Relaxed crystal structures

AuSe2 (P21/m), relaxed in r2SCAN+rVV10:
{"group": "P2_1/m", "cell": {"a": 4.301, "b": 7.751, "c": 8.231, "beta": 91.43}, "sites": [["Au", "2a", 0, 0, 0], ["Au", "2e", 0.4323, 0.25, 0.6482], ["Se", "2e", 0.352, 0.25, 0.9468], ["Se", "2e", 0.423, 0.25, 0.347], ["Se", "4f", 0.0682, 0.0058, 0.3024]]}

Cu8Al3 (C2/m), relaxed in r2SCAN+rVV10:
{"group": "C2/m", "cell": {"a": 8.237, "b": 3.554, "c": 9.335, "beta": 104.72}, "sites": [["Cu", "4i", 0.1785, 0, 0.2714], ["Cu", "4i", 0.2737, 0, 0.9101], ["Cu", "4i", 0.3662, 0, 0.5463], ["Cu", "4i", 0.4538, 0, 0.1808], ["Al", "2a", 0, 0, 0], ["Al", "4i", 0.0982, 0, 0.6422]]}

AgAu4 (I4/m), relaxed in r2SCAN+rVV10:
{"group": "I4/m", "cell": {"a": 6.471, "c": 4.097}, "sites": [["Ag", "2a", 0, 0, 0], ["Au", "8h", 0.2004, 0.3997, 0]]}

Au7Zn (Fm-3m), relaxed in r2SCAN+rVV10:
{"group": "Fm-3m", "cell": {"a": 8.143}, "sites": [["Au", "4a", 0, 0, 0], ["Au", "24d", 0, 0.25, 0.25], ["Zn", "4b", 0.5, 0.5, 0.5]]}

Au7Zn (C2/m), relaxed in r2SCAN+rVV10:
{"group": "C2/m", "cell": {"a": 9.241, "b": 4.032, "c": 8.045, "beta": 116.11}, "sites": [["Zn", "2a", 0, 0, 0], ["Au", "2c", 0, 0, 0.5], ["Au", "4i", 0.5032, 0, 0.2383], ["Au", "4i", 0.2487, 0, 0.3711], ["Au", "4i", 0.2457, 0, 0.8758]]}

Ag7Ga5 (C2/m), relaxed in r2SCAN+rVV10:
{"group": "C2/m", "cell": {"a": 14.77, "b": 2.981, "c": 10.47, "beta": 119.89}, "sites": [["Ag", "2a", 0, 0, 0], ["Ag", "4i", 0.1438, 0, 0.7556], ["Ag", "4i", 0.1687, 0, 0.5065], ["Ag", "4i", 0.4739, 0, 0.7475], ["Ga", "2d", 0, 0.5, 0.5], ["Ga", "4i", 0.1904, 0, 0.2521], ["Ga", "4i", 0.3356, 0, 0.0012]]}

Ag7Ga5 (C2/m), relaxed in PBEsol:
{"group": "C2/m", "cell": {"a": 14.586, "b": 2.987, "c": 10.498, "beta": 120}, "sites": [["Ag", "2a", 0, 0, 0], ["Ag", "4i", 0.1449, 0, 0.7556], ["Ag", "4i", 0.1678, 0, 0.5053], ["Ag", "4i", 0.4736, 0, 0.7482], ["Ga", "2d", 0, 0.5, 0.5], ["Ga", "4i", 0.1917, 0, 0.2542], ["Ga", "4i", 0.3366, 0, 0.0041]]}

WB4 (P63/mmc), relaxed in r2SCAN+rVV10:
{"group": "P6_3/mmc", "cell": {"a": 2.946, "c": 10.949}, "sites": [["W", "2c", "1/3", "2/3", 0.25], ["B", "4f", "1/3", "2/3", 0.0458], ["B", "4f", "1/3", "2/3", 0.6113]]}

Au (Fm-3m), relaxed in r2SCAN+rVV10:
{"group": "Fm-3m", "cell": {"a": 4.1}, "sites": [["Au", "4a", 0, 0, 0]]}
